Relaxed structures: InAs/In0.3125Al0.6875As0.5625Sb0.4375 on InP(001)

Each layer is strained to the substrate's lattice, and an alloy is one quasirandom cell.

A superlattice of the two layers (Al18As36In30Sb12), relaxed in r2SCAN:
96
Lattice="8.3226 0 0 0 8.3226 0 0 0 37.2702" pbc="T T T"
In 4.1 0.04 0.742
In 4.104 4.111 0.746
In 0.039 4.174 0.833
In 0.041 8.302 0.834
As 6.208 0.01 2.311
As 6.211 4.147 2.315
As 2.098 4.165 2.417
As 2.099 8.316 2.418
In 6.237 2.078 3.922
In 6.212 6.241 3.897
In 2.079 2.079 3.977
In 2.098 6.241 3.987
As 4.173 2.08 5.53
As 8.305 2.079 5.524
As 4.181 6.242 5.543
As 8.293 6.242 5.499
In 4.166 0.004 7.111
In 4.166 4.156 7.11
In 8.315 4.168 7.094
In 8.315 8.315 7.096
As 2.076 0 8.68
As 6.244 0.001 8.683
As 2.076 4.164 8.679
As 6.245 4.162 8.682
In 2.081 2.082 10.265
In 6.243 2.083 10.253
In 2.082 6.243 10.266
In 6.243 6.243 10.254
As 4.173 2.085 11.842
As 8.313 2.084 11.835
As 4.173 6.244 11.839
As 8.314 6.245 11.836
In 4.19 0.001 13.42
In 8.301 0.004 13.411
In 4.188 4.167 13.424
In 8.303 4.163 13.411
As 2.08 0.006 14.946
As 2.078 4.166 14.952
As 6.253 4.172 15.039
As 6.251 8.321 15.04
In 2.084 2.083 16.511
In 2.066 6.251 16.506
In 6.254 2.086 16.621
In 6.263 6.246 16.644
As 4.099 6.247 18.142
As 0.064 2.082 18.173
As 4.115 2.089 18.153
As 0.074 6.254 18.204
Al 0.133 0.022 19.546
Al 4.053 0.003 19.478
Al 0.147 4.153 19.524
Al 4.039 4.172 19.488
Sb 6.239 4.208 20.915
As 2.129 0.034 21.018
As 2.111 4.147 21.033
Sb 6.221 8.297 20.954
Al 2.114 6.264 22.373
Al 2.17 2.081 22.473
Al 6.224 6.234 22.534
In 6.129 2.113 22.695
Sb 0.042 6.28 23.993
Sb 0.135 2.052 24.137
Sb 4.128 6.173 24.078
As 3.98 2.153 24.16
Al 4.054 4.074 25.67
In 4.15 0.069 25.752
In 0.096 4.217 25.805
In 8.303 8.275 25.911
Sb 6.115 4.123 27.342
As 2.23 4.239 27.281
As 2.123 8.238 27.374
As 6.178 0.032 27.465
Al 2.214 6.22 28.718
In 2.108 2.098 28.804
Al 6.099 6.315 28.844
Al 6.224 2.006 28.95
Sb 0.053 6.226 30.236
As 8.287 2.072 30.333
As 4.095 6.249 30.287
As 4.21 2.064 30.378
Al 4.078 4.173 31.678
Al 4.055 8.3 31.698
Al 0.135 0.08 31.761
Al 0.109 4.059 31.768
As 2.12 0.034 33.234
As 2.126 4.115 33.207
Sb 6.226 4.205 33.187
Sb 6.234 8.268 33.168
Al 2.086 6.23 34.556
Al 2.18 2.081 34.691
Al 6.263 6.243 34.794
In 6.1 2.069 34.917
Sb 4.108 6.235 36.244
Sb 0.125 2.077 36.337
Sb 0.076 6.237 36.266
As 3.968 2.076 36.378
